Relaxed surfaces of PtNiAl2 (P21)

Miller indices refer to the conventional cell with roughly a = 4.7 Å, b = 4.7 Å, c = 4.7 Å, beta = 90.0°. A slab's termination, or an adsorbate's site, needn't be the most stable one. Unless it was free, the lattice is the bulk crystal's, which may come from another functional.

A (100) slab (8 Al, 4 Ni and 4 Pt atoms), relaxed in RPBE:
16
Lattice="4.8128 0 0 0 4.8379 0 0 0 22.3695" pbc="T T F"
Al 1.891 3.162 7.263
Pt 4.309 4.093 7.255
Al 4.353 1.657 7.944
Ni 1.965 0.737 8.089
Al 0.529 4.118 9.542
Ni 2.903 3.12 9.553
Al 2.882 0.732 10.374
Pt 0.525 1.732 10.415
Al 1.99 3.151 11.995
Pt 4.347 4.151 11.955
Ni 1.969 0.701 12.816
Al 4.343 1.699 12.827
Ni 2.907 3.156 14.281
Al 0.519 4.076 14.425
Al 2.981 0.743 15.107
Pt 0.562 1.674 15.114

A (100) slab with Cl added as an adsorbate (16 Al, 1 Cl, 8 Ni and 8 Pt atoms), relaxed in RPBE with the first 16 atoms held:
33
Lattice="4.8128 4.8379 0 -4.8128 4.8379 0 0 0 22.3695" pbc="T T F"
Al -2.922 3.162 6.013
Al 1.891 3.162 6.013
Pt -0.503 4.093 6.005
Pt -0.503 8.931 6.005
Al -0.46 1.657 6.694
Al -0.46 6.495 6.694
Ni -2.848 5.575 6.839
Ni 1.965 5.575 6.839
Ni -1.91 3.12 8.303
Ni 2.903 3.12 8.303
Al 0.529 4.118 8.292
Al 0.529 8.956 8.292
Al -1.93 5.57 9.124
Al 2.882 5.57 9.124
Pt 0.525 1.732 9.165
Pt 0.525 6.57 9.165
Al -2.826 3.164 10.745
Pt -0.466 4.149 10.686
Pt -0.476 8.976 10.689
Al 1.99 3.129 10.757
Ni 1.976 5.535 11.548
Al -0.47 1.694 11.563
Al -0.474 6.514 11.601
Ni -2.794 5.524 11.697
Ni 2.911 3.146 13.019
Ni -1.903 3.184 13.002
Al 0.502 4.105 13.149
Al 0.505 8.927 13.158
Pt 0.544 1.709 13.813
Al 2.994 5.585 13.843
Pt 0.614 6.536 13.831
Al -1.795 5.624 14.158
Cl -2.356 5.487 16.263

A (100) slab with OH added as an adsorbate (16 Al, 1 H, 8 Ni, 1 O and 8 Pt atoms), relaxed in RPBE with the first 16 atoms held:
34
Lattice="4.8128 4.8379 0 -4.8128 4.8379 0 0 0 22.3695" pbc="T T F"
Al -2.922 3.162 6.013
Al 1.891 3.162 6.013
Pt -0.503 4.093 6.005
Pt -0.503 8.931 6.005
Al -0.46 1.657 6.694
Al -0.46 6.495 6.694
Ni -2.848 5.575 6.839
Ni 1.965 5.575 6.839
Ni -1.91 3.12 8.303
Ni 2.903 3.12 8.303
Al 0.529 4.118 8.292
Al 0.529 8.956 8.292
Al -1.93 5.57 9.124
Al 2.882 5.57 9.124
Pt 0.525 1.732 9.165
Pt 0.525 6.57 9.165
Al 1.984 3.167 10.745
Pt -0.479 4.135 10.69
Pt -0.467 8.988 10.686
Al -2.824 3.125 10.76
Ni -2.836 5.533 11.545
Al -0.475 1.675 11.603
Al -0.474 6.533 11.555
Ni 2.026 5.525 11.704
Ni -1.901 3.143 13.025
Ni 2.915 3.188 13.002
Al 0.506 8.954 13.147
Al 0.506 4.097 13.153
Pt 0.629 1.711 13.824
Al -1.814 5.586 13.837
Pt 0.542 6.557 13.8
Al 3.025 5.641 14.197
O 2.665 5.549 15.911
H 2.251 4.765 16.296
